Relaxed structures: Fm-3m KH(100) on I4/mmm Sr2TiO4(001)

1 cell of KH(100) on 1 of Sr2TiO4(001), with [01-1] along [010]; the film is strained by −2.4% and −2.4% in the plane and +0.5% along its normal. The learned potential PET-MAD placed the film on the substrate, for up to three pairs of terminations. DFT then relaxed up to 6 Å on each side of the interface, with the rest of the substrate held and the rest of the film rigid, and the same atoms of each slab alone.

The interface (7 H, 7 K, 12 O, 6 Sr and 3 Ti atoms), relaxed in r2SCAN+rVV10:
35
Lattice="3.8813 0 0 0 3.8813 0 0 0 50.4" pbc="T T F"
O 3.874 3.88 7.202
Sr 1.946 1.946 7.369
Ti 0.002 0.004 9.142
O 1.937 0.001 9.156
O 3.878 1.942 9.154
Sr 1.942 1.944 11.001
O 3.876 0.001 11.155
O 1.941 1.941 13.468
Sr 0 0 13.627
O 1.941 0 15.458
O 0 1.941 15.458
Ti 1.941 1.941 15.458
Sr 0 0 17.289
O 1.941 1.941 17.448
O 0.002 3.88 19.752
Sr 1.943 1.942 19.908
Ti 0.003 0.001 21.749
O 0.003 1.939 21.746
O 1.944 3.88 21.746
Sr 1.944 1.942 23.55
O 0.003 3.879 23.709
H 1.946 1.94 26.208
K 0.006 3.881 26.298
H 0.007 0 29.122
K 1.947 1.94 29.097
K 0.006 0.002 31.932
H 1.947 1.943 31.932
H 0.006 0.002 34.759
K 1.947 1.943 34.759
K 0.006 0.002 37.586
H 1.947 1.943 37.586
H 0.008 0.01 40.395
K 1.952 1.948 40.395
K 0.005 0.004 43.234
H 1.939 1.944 43.181

The strained slab of Fm-3m KH(100) alone (7 H and 7 K atoms), relaxed in r2SCAN+rVV10:
14
Lattice="3.8813 0 0 0 3.8813 0 0 0 30.24" pbc="T T F"
K 3.874 0.02 6.641
H 1.925 1.963 6.702
H 3.874 0.018 9.49
K 1.94 1.957 9.494
K 0.007 0.006 12.297
H 1.948 1.946 12.297
H 0.007 0.006 15.124
K 1.948 1.946 15.124
K 0.007 0.006 17.951
H 1.948 1.946 17.951
H 0.009 0.014 20.761
K 1.953 1.952 20.76
H 1.94 1.948 23.546
K 0.006 0.007 23.599
